Relaxed structures from a DFT study of the Σ5 (310)[001] symmetric tilt grain boundary in fcc Cu

They can include metastable forms and reference structures, such as a clean host or a free molecule. Learned potentials proposed many of the starting structures, and made any amorphous part.

The boundary's supercell (Cu162), relaxed in r2SCAN:
162
Lattice="7.1513 5.6536 0 -7.1513 5.6536 0 0 0 23.2678" pbc="T T T"
Cu 2.685 5.384 0.042
Cu -4.464 5.377 0.079
Cu -0.907 5.371 0.105
Cu 6.262 5.379 0.084
Cu -2.696 3.672 0.645
Cu 4.477 3.686 0.617
Cu 0.919 9.33 0.637
Cu 0.876 3.678 0.66
Cu -0.919 1.983 1.196
Cu -4.477 7.627 1.216
Cu -0.876 7.636 1.174
Cu 2.696 7.641 1.189
Cu -6.263 5.933 1.749
Cu 0.908 5.942 1.729
Cu -2.684 5.929 1.792
Cu 4.464 5.937 1.755
Cu 2.697 4.234 2.301
Cu -0.903 9.884 2.31
Cu -4.446 4.236 2.36
Cu -0.923 4.232 2.36
Cu -2.673 8.219 2.824
Cu -2.686 2.547 2.93
Cu 0.87 2.528 2.883
Cu 0.913 8.187 2.873
Cu -0.915 0.845 3.437
Cu -4.485 6.511 3.433
Cu -0.874 6.513 3.415
Cu 2.698 6.502 3.433
Cu 0.925 4.767 3.93
Cu 0.863 10.419 3.947
Cu 4.466 4.743 4.041
Cu -2.679 4.8 4.131
Cu -0.897 3.083 4.637
Cu 2.643 3.114 4.598
Cu 2.683 8.738 4.636
Cu -0.855 8.77 4.603
Cu -2.678 7.213 4.988
Cu 0.892 1.425 5.14
Cu 0.893 7.082 5.127
Cu 4.465 7.002 5.192
Cu -4.658 5.292 5.559
Cu -0.693 5.293 5.555
Cu 2.632 5.307 5.578
Cu 6.296 5.31 5.58
Cu -0.844 1.838 6.734
Cu 0.954 3.656 6.729
Cu 4.467 3.796 6.729
Cu -2.674 5.711 6.733
Cu -4.415 7.535 6.733
Cu -0.94 7.535 6.734
Cu 2.618 7.486 6.734
Cu 0.834 9.319 6.727
Cu -2.693 3.408 6.759
Cu -4.659 5.284 7.905
Cu -0.692 5.286 7.909
Cu 2.63 5.302 7.888
Cu 6.298 5.304 7.887
Cu 0.894 1.42 8.326
Cu 4.465 6.991 8.277
Cu 0.892 7.077 8.34
Cu -2.678 7.213 8.478
Cu -0.897 3.077 8.833
Cu 2.683 8.731 8.835
Cu 2.641 3.11 8.87
Cu -0.852 8.765 8.865
Cu -2.679 4.794 9.332
Cu 4.466 4.736 9.427
Cu 0.924 4.762 9.538
Cu 0.865 10.414 9.522
Cu -0.914 0.838 10.03
Cu -4.484 6.504 10.032
Cu 2.697 6.495 10.034
Cu -0.875 6.507 10.051
Cu -2.685 2.54 10.539
Cu 0.869 2.522 10.584
Cu -2.673 8.212 10.643
Cu 0.913 8.181 10.595
Cu -4.445 4.23 11.108
Cu -0.924 4.226 11.108
Cu 2.697 4.228 11.167
Cu -0.903 9.878 11.157
Cu -6.262 5.928 11.718
Cu -2.685 5.923 11.676
Cu 0.907 5.936 11.739
Cu 4.464 5.931 11.713
Cu -0.919 1.977 12.271
Cu -4.477 7.621 12.251
Cu -0.876 7.629 12.294
Cu 2.696 7.635 12.279
Cu -2.696 3.666 12.823
Cu 0.876 3.671 12.808
Cu 4.477 3.68 12.85
Cu 0.919 9.324 12.83
Cu -4.464 5.37 13.389
Cu -0.908 5.365 13.363
Cu 2.684 5.378 13.425
Cu 6.263 5.374 13.383
Cu 0.903 1.423 13.944
Cu -2.697 7.073 13.934
Cu 0.923 7.076 13.994
Cu 4.446 7.071 13.994
Cu -0.913 3.12 14.507
Cu 2.673 3.089 14.458
Cu -0.87 8.779 14.517
Cu 2.686 8.76 14.563
Cu 0.874 4.794 15.049
Cu -2.698 4.805 15.067
Cu 4.485 4.797 15.066
Cu 0.915 10.462 15.071
Cu -0.863 0.888 15.581
Cu -0.925 6.54 15.564
Cu -4.466 6.564 15.675
Cu 2.679 6.507 15.765
Cu 0.855 2.537 16.237
Cu -2.643 8.193 16.232
Cu -2.683 2.569 16.269
Cu 0.897 8.225 16.27
Cu 2.678 4.094 16.622
Cu -0.893 4.225 16.761
Cu -4.465 4.305 16.826
Cu -0.892 9.883 16.774
Cu -6.296 5.998 17.214
Cu -2.632 6 17.212
Cu 0.693 6.014 17.189
Cu 4.658 6.015 17.193
Cu -0.834 1.988 18.361
Cu -2.618 3.821 18.368
Cu 0.94 3.772 18.368
Cu 4.415 3.772 18.367
Cu 2.674 5.596 18.367
Cu -4.467 7.512 18.363
Cu -0.954 7.651 18.363
Cu 2.693 7.899 18.393
Cu 0.844 9.469 18.368
Cu -6.298 6.003 19.521
Cu -2.63 6.005 19.522
Cu 0.692 6.022 19.543
Cu 4.659 6.023 19.539
Cu -4.465 4.316 19.911
Cu -0.892 4.23 19.974
Cu -0.894 9.887 19.96
Cu 2.678 4.095 20.112
Cu 0.852 2.542 20.499
Cu -2.683 2.576 20.468
Cu -2.641 8.197 20.503
Cu 0.897 8.231 20.467
Cu 2.679 6.513 20.966
Cu -4.466 6.571 21.06
Cu -0.865 0.893 21.156
Cu -0.924 6.545 21.172
Cu -2.697 4.812 21.668
Cu 0.875 4.8 21.685
Cu 4.484 4.803 21.666
Cu 0.914 10.469 21.664
Cu -0.913 3.126 22.228
Cu -0.869 8.785 22.218
Cu 2.685 8.767 22.173
Cu 2.673 3.095 22.277
Cu 0.924 7.081 22.742
Cu 4.445 7.077 22.742
Cu 0.903 1.429 22.791
Cu -2.697 7.079 22.801

The cleaved cell (Cu40), relaxed in r2SCAN:
40
Lattice="3.5757 0 0 0 5.6536 0 0 0 36.2678" pbc="T T F"
Cu 2.679 4.848 7.095
Cu 0.891 0.843 7.599
Cu 2.679 2.534 8.082
Cu 0.891 4.202 8.613
Cu 2.679 0.301 9.236
Cu 0.891 2.002 9.793
Cu 2.679 3.687 10.351
Cu 0.891 5.371 10.913
Cu 2.679 1.418 11.482
Cu 0.891 3.118 12.056
Cu 2.679 4.815 12.618
Cu 0.891 0.854 13.178
Cu 2.679 2.554 13.74
Cu 0.891 4.253 14.314
Cu 2.679 0.293 14.877
Cu 0.891 1.972 15.42
Cu 2.679 3.714 15.998
Cu 0.891 5.377 16.603
Cu 2.679 1.427 17.145
Cu 0.891 3.153 17.557
Cu 0.891 0.918 18.7
Cu 2.679 4.74 18.685
Cu 0.891 3.147 19.848
Cu 2.679 1.417 20.266
Cu 0.891 5.37 20.797
Cu 2.679 3.708 21.401
Cu 0.891 1.966 21.988
Cu 2.679 0.287 22.528
Cu 0.891 4.249 23.08
Cu 2.679 2.549 23.656
Cu 0.891 0.846 24.228
Cu 2.679 4.803 24.785
Cu 0.891 3.104 25.353
Cu 2.679 1.415 25.922
Cu 0.891 5.383 26.48
Cu 2.679 3.684 27.032
Cu 0.891 1.931 27.654
Cu 2.679 0.263 28.192
Cu 0.891 4.224 28.669
Cu 2.679 2.574 29.173
